Relaxed crystal structures

Mn3GeC (R-3m), relaxed in revTPSS:
{"group": "R-3m", "cell": {"a": 5.232, "c": 6.91}, "sites": [["Mn", "9d", 0.5, 0, 0.5], ["Ge", "3b", 0, 0, 0.5], ["C", "3a", 0, 0, 0]]}
